Relaxed structures: amorphous Co52Fe33Y15

A learned potential made each cell by melting and quenching, and DFT then relaxed it at 0 K.

A cell of the glass, with its volume free (Co51Fe32Y15), relaxed in r2SCAN:
98
Lattice="11.1674 0 0 0 11.1674 0 0 0 11.1674" pbc="T T T"
Y 10.262 3.925 0.009
Co 2.928 0.892 0.124
Co 3.281 7.967 0.396
Y 5.172 2.322 0.647
Co 1.587 2.688 0.716
Y 5.26 5.795 0.688
Co 10.219 7.014 0.744
Co 0.937 8.475 0.654
Co 8.107 6.007 0.802
Y 11.123 0.317 0.956
Co 8.029 1.606 0.96
Y 1.68 5.692 1.432
Fe 6.775 10.588 1.422
Fe 2.622 9.907 1.503
Co 9.144 8.981 1.576
Co 7.506 3.682 1.903
Co 4.899 8.79 1.857
Co 6.91 7.823 2.036
Fe 4.62 11.137 2.286
Co 2.335 0.96 2.502
Fe 2.939 3.367 2.633
Fe 8.829 10.982 2.721
Co 9.232 2.178 2.824
Fe 0.453 2.629 2.826
Co 2.988 7.582 2.827
Co 6.91 5.622 2.958
Fe 6.66 1.453 3.055
Co 5.405 3.618 3.136
Y 9.883 5.027 3.251
Fe 4.044 5.572 3.258
Y 0.226 8.578 3.255
Fe 8.555 7.695 3.535
Co 4.168 1.672 3.835
Co 6.822 9.721 3.769
Co 10.814 0.463 4.013
Fe 5.7 7.51 4.115
Co 1.798 5.959 4.344
Y 3.407 9.742 4.37
Co 7.724 3.476 4.466
Co 1.731 1.974 4.661
Co 8.103 0.881 4.768
Fe 5.64 5.006 4.95
Fe 9.31 9.765 4.876
Fe 5.626 0.16 5.028
Fe 10.073 2.409 5.04
Fe 3.321 3.946 4.975
Co 7.856 5.854 5.068
Fe 9.981 6.948 5.439
Fe 5.768 2.561 5.488
Co 0.658 4.216 5.476
Co 3.788 6.762 5.521
Co 7.665 8.138 5.684
Co 1.139 7.498 5.934
Fe 3.509 1.321 6.096
Fe 9.427 4.292 6.302
Co 5.34 9.025 6.288
Co 7.445 10.317 6.391
Y 0.967 10.397 6.38
Co 9.627 0.362 6.519
Fe 6.011 6.647 6.626
Fe 0.564 1.852 6.729
Co 7.909 2.189 6.778
Co 2.957 8.458 6.935
Co 2.381 3.25 7.008
Fe 6.917 4.346 6.995
Co 4.374 4.818 7.046
Fe 2.065 5.602 6.958
Co 5.955 0.761 7.277
Co 8.425 6.333 7.33
Co 3.782 10.578 7.312
Co 10.752 5.884 7.374
Y 9.674 8.752 7.722
Co 4.643 2.643 7.779
Co 9.89 2.249 8.01
Co 6.972 8.244 7.996
Fe 0.365 3.887 8.241
Co 8.121 0.074 8.438
Fe 2.367 1.295 8.372
Co 8.616 4.174 8.674
Fe 5.632 10.07 8.683
Co 6.816 2.307 8.937
Y 4.362 7.248 8.853
Fe 10.537 0.112 9.004
Fe 5.63 4.353 9.148
Fe 7.153 6.089 9.249
Co 4.466 0.905 9.404
Y 0.972 6.892 9.449
Y 2.152 9.972 9.649
Y 2.9 3.868 9.731
Co 0.631 1.941 9.796
Co 9.374 6.502 9.753
Fe 8.872 1.751 10.013
Co 6.674 0.331 10.28
Fe 10.308 9.027 10.502
Y 7.218 8.539 10.64
Fe 7.49 3.993 10.74
Co 8.794 10.713 11.021
Co 4.708 10.325 11.145

A cell of the glass, with its volume free (Co53Fe34Y15), relaxed in r2SCAN:
102
Lattice="11.2564 0 0 0 11.2564 0 0 0 11.2564" pbc="T T T"
Co 10.49 11.032 0.004
Fe 4.589 0.606 0.27
Fe 11.003 1.964 0.405
Fe 1.546 7.814 0.398
Fe 3.293 3.236 0.528
Fe 2.599 5.597 0.498
Fe 3.285 9.666 0.621
Co 7.42 3.828 0.852
Co 8.576 7.528 0.886
Y 8.157 1.254 1.217
Fe 0.825 4.016 1.2
Y 5.645 5.676 1.433
Y 6.383 9.329 1.631
Fe 0.796 10.012 1.581
Co 9.415 9.742 1.697
Co 3.494 7.467 1.947
Fe 10.715 7.73 2.056
Y 2.076 1.442 2.264
Y 9.516 5.021 2.297
Co 1.17 6.103 2.325
Fe 10.572 0.38 2.628
Y 5.184 2.341 2.565
Co 3.063 4.461 2.572
Co 10.741 2.603 2.792
Fe 1.577 8.345 3.023
Co 7.164 3.985 3.239
Fe 8.682 8.334 3.492
Y 4.001 9.819 3.598
Co 1.028 4.234 3.73
Co 7.51 6.327 3.743
Co 8.538 10.802 3.672
Co 6.327 0.316 4.025
Fe 8.445 2.2 4.004
Fe 10.771 9.571 4.013
Co 5.638 7.436 4.091
Co 5.233 4.921 4.19
Fe 1.409 11.015 4.377
Co 3.146 3.337 4.646
Y 2.957 6.415 4.661
Co 3.616 1.049 4.783
Fe 6.853 9.478 4.849
Co 1.102 2.028 4.899
Y 10.703 6.657 4.892
Fe 10.364 3.594 5.011
Fe 10.179 0.873 5.077
Co 8.175 4.64 5.309
Co 1.65 8.809 5.274
Co 7.788 0.419 5.838
Y 5.898 2.671 5.778
Fe 7.889 7.484 5.796
Co 9.33 9.619 5.867
Co 1.162 4.176 6.15
Fe 6.216 5.885 6.131
Co 3.053 10.309 6.128
Co 5.338 11.047 6.146
Fe 5.099 8.266 6.238
Fe 8.799 2.673 6.54
Co 0.328 10.894 6.491
Co 0.208 8.489 6.902
Co 11.174 2.295 7.003
Y 2.665 1.458 7.294
Fe 1.192 6.242 7.26
Fe 2.778 7.97 7.347
Co 9.562 0.461 7.434
Y 3.848 4.915 7.372
Co 9.421 7.881 7.49
Co 7.261 4.2 7.829
Fe 7.353 1.435 8
Y 9.854 5.187 7.959
Y 7.249 9.658 7.997
Co 4.284 9.819 7.975
Co 7.268 6.625 8.138
Co 1.636 9.978 8.161
Fe 5.019 7.436 8.641
Co 5.202 0.675 8.673
Co 5.453 3.051 8.678
Co 9.73 2.547 8.933
Co 10.332 9.833 8.881
Co 0.187 0.73 9.015
Fe 0.44 7.822 9.173
Fe 2.376 6.406 9.441
Y 1.202 3.726 9.518
Co 2.944 8.643 9.629
Co 8.93 0.548 9.724
Co 9.14 7.579 9.69
Co 3.278 11.02 9.745
Co 3.608 2.141 9.782
Co 6.168 5.191 9.762
Fe 7.658 2.965 9.904
Co 3.987 4.706 10.111
Co 5.3 9.589 10.229
Co 6.697 0.299 10.324
Fe 6.797 7.618 10.422
Co 1.173 10.028 10.429
Fe 8.289 5.616 10.708
Co 1.709 1.071 10.794
Fe 8.354 9.703 10.759
Fe 9.86 3.864 10.942
Co 5.582 2.8 11.024
Fe 4.296 7.351 10.968
Co 10.57 8.649 11.136
Co 11.036 6.057 11.189

A cell of the glass, with its volume free (Co51Fe32Y15), relaxed in r2SCAN:
98
Lattice="11.1851 0 0 0 11.1851 0 0 0 11.1851" pbc="T T T"
Co 1.379 2.552 0.089
Fe 6.637 6.008 0.1
Co 9.554 10.63 0.162
Co 8.212 3.676 0.326
Y 2.257 8.803 0.28
Co 4.189 5.58 0.467
Co 3.037 0.591 0.642
Fe 10.792 8.378 0.785
Fe 6.892 8.599 0.829
Co 4.825 9.984 0.785
Fe 7.018 11.025 0.783
Fe 6.528 2.244 1.249
Fe 3.798 2.888 1.191
Y 1.411 5.323 1.296
Fe 8.869 1.438 1.495
Y 0.528 0.213 1.714
Co 10.373 3.352 1.71
Y 9.025 6.182 1.83
Co 6.086 4.552 1.86
Co 5.079 0.69 2.181
Fe 1.537 2.717 2.354
Co 3.186 10.29 2.463
Y 4.564 7.55 2.564
Fe 3.961 4.699 2.729
Y 9.011 9.871 2.751
Fe 7.975 3.502 2.866
Fe 6.128 9.896 3.068
Co 7.37 1.071 3.264
Fe 3.218 1.31 3.429
Fe 5.394 2.773 3.548
Y 0.964 8.394 3.611
Co 7.321 7.847 3.658
Y 10.266 2.089 4.227
Co 1.388 0.113 4.303
Fe 3.592 9.839 4.608
Y 6.199 5.487 4.681
Y 2.225 3.838 4.856
Co 9.583 8.278 4.869
Y 9.8 5.394 5.037
Fe 7.321 2.872 5.145
Fe 5.685 8.538 5.27
Co 7.814 9.786 5.285
Y 5.703 0.377 5.443
Co 10.589 10.449 5.405
Co 8.346 0.756 5.521
Co 3.147 0.986 5.852
Y 3.188 7.201 5.949
Co 4.712 2.878 6.103
Fe 1.762 9.94 6.148
Co 7.859 7.656 6.239
Co 0.9 1.264 6.331
Co 8.736 3.653 6.844
Co 11.149 3.364 6.954
Fe 9.805 1.336 7.148
Co 6.2 4.424 7.141
Y 11.171 7.685 7.064
Fe 4.184 9.807 7.068
Co 1.478 5.04 7.202
Co 5.603 6.934 7.233
Co 3.877 4.85 7.315
Co 9.194 9.796 7.296
Co 6.942 2.227 7.463
Co 6.596 9.237 7.533
Fe 2.607 2.823 7.631
Fe 7.943 5.822 7.632
Co 0.166 10.625 7.762
Fe 7.559 0.141 7.983
Fe 2.439 0.347 7.979
Fe 5.038 0.736 8.324
Co 10.25 5.213 8.313
Co 8.937 7.758 8.533
Fe 2.101 9.21 8.476
Co 4.94 3.04 8.682
Co 0.517 1.738 8.77
Co 4.416 8.323 8.786
Co 9.49 2.989 8.996
Fe 7.304 3.925 9.22
Fe 5.29 5.585 9.208
Co 9.738 0.331 9.258
Fe 0.949 3.945 9.341
Y 2.396 6.439 9.299
Fe 6.776 7.63 9.4
Fe 10.814 9.236 9.664
Fe 8.13 9.761 9.732
Co 2.994 1.792 9.774
Co 5.881 10.041 9.795
Co 3.611 10.513 9.796
Co 8.604 5.747 9.987
Co 7.452 1.487 10.087
Co 1.104 11.183 10.138
Co 3.294 4.036 10.161
Co 10.826 6.77 10.185
Co 5.109 1.121 10.757
Co 5.643 3.674 10.835
Co 10.415 4.488 10.817
Fe 10.338 1.936 10.863
Co 4.858 7.729 10.922
Co 8.808 7.926 10.961

A cell of the glass, with its volume free (Co53Fe34Y15), relaxed in r2SCAN:
102
Lattice="11.3168 0 0 0 11.3168 0 0 0 11.3168" pbc="T T T"
Y 7.671 3.887 0.098
Co 0.928 2.564 0.21
Co 7.681 6.561 0.178
Fe 10.042 7.649 0.154
Co 4.998 3.023 0.283
Fe 2.812 8.688 0.339
Co 0.543 9.479 0.398
Y 9.196 10.279 0.421
Co 5.126 5.383 0.619
Co 1.05 0.405 0.674
Fe 4.9 10.22 0.712
Co 0.872 7.035 0.93
Fe 3.607 1.313 1.034
Co 5.707 7.558 1.435
Y 2.472 4.308 1.463
Co 3.231 6.812 1.603
Y 6.622 1.234 1.719
Y 9.98 5.386 1.844
Y 10.076 1.928 1.868
Co 2.603 10.59 1.996
Fe 8.246 7.851 2.114
Fe 6.926 5.607 2.267
Fe 6.656 9.642 2.42
Co 5.392 3.771 2.467
Co 10.519 8.302 2.627
Co 1.706 8.608 2.65
Fe 0.057 10.585 2.625
Fe 4.245 8.638 2.807
Co 4.658 11.046 2.991
Co 7.935 3.699 3.192
Fe 8.863 10.754 3.164
Co 4.593 5.841 3.251
Fe 0.835 6.405 3.276
Y 1.854 1.777 3.428
Co 6.34 7.381 3.742
Co 2.193 4.692 4.203
Fe 8.406 6.171 4.185
Co 2.902 7.019 4.238
Co 8.446 1.706 4.292
Co 6.164 2.407 4.296
Co 6.772 11.258 4.316
Co 10.541 0.694 4.431
Co 4.112 3.572 4.473
Co 8.188 8.862 4.451
Co 1.295 10.699 4.671
Co 6.271 5.028 4.82
Fe 5.641 9.345 4.796
Fe 3.221 9.394 4.788
Y 10.544 3.926 4.864
Fe 0.976 8.313 4.892
Fe 10.392 9.573 4.869
Co 10.138 7.176 5.608
Y 4.116 0.642 5.738
Co 4.943 7.268 5.738
Fe 8.703 11.02 5.693
Fe 1.213 6.051 5.797
Fe 7.742 3.453 5.866
Co 0.651 1.145 6.137
Co 7.331 7.38 6.079
Fe 3.826 5.327 6.187
Co 6.922 1.229 6.351
Co 8.582 5.469 6.466
Co 5.22 3.269 6.553
Co 2.709 7.74 6.572
Fe 9.58 1.777 6.677
Co 6.879 9.877 6.676
Co 1.917 10.02 6.874
Y 1.84 3.382 6.975
Co 9.082 8.951 6.954
Fe 4.476 9.277 7.082
Fe 10.856 10.755 7.206
Fe 6.22 5.431 7.281
Co 10.968 5.728 7.41
Fe 0.298 8.197 7.392
Co 9.68 3.856 7.715
Co 8.561 0.064 8.033
Co 1.729 0.862 8.109
Co 4.289 1.836 8.129
Fe 1.914 6.186 8.152
Fe 6.27 7.894 8.219
Co 5.929 11.312 8.203
Co 4.21 6.886 8.254
Co 3.518 10.944 8.507
Y 7.149 2.719 8.614
Y 8.828 6.693 8.893
Fe 2.736 8.607 8.968
Co 7.687 9.533 9.023
Fe 10.051 9.394 9.158
Fe 0.979 10.208 9.294
Y 4.002 4.268 9.352
Y 10.631 1.474 9.502
Co 6.277 5.87 9.744
Co 5.053 9.615 9.69
Co 0.544 7.73 9.823
Co 2.518 1.794 10.096
Y 0.156 4.822 10.093
Fe 6.966 0.022 10.273
Co 4.866 1.006 10.3
Fe 2.554 6.504 10.523
Co 4.736 7.43 10.597
Fe 2.857 10.83 10.725
Fe 6.852 8.693 11.047
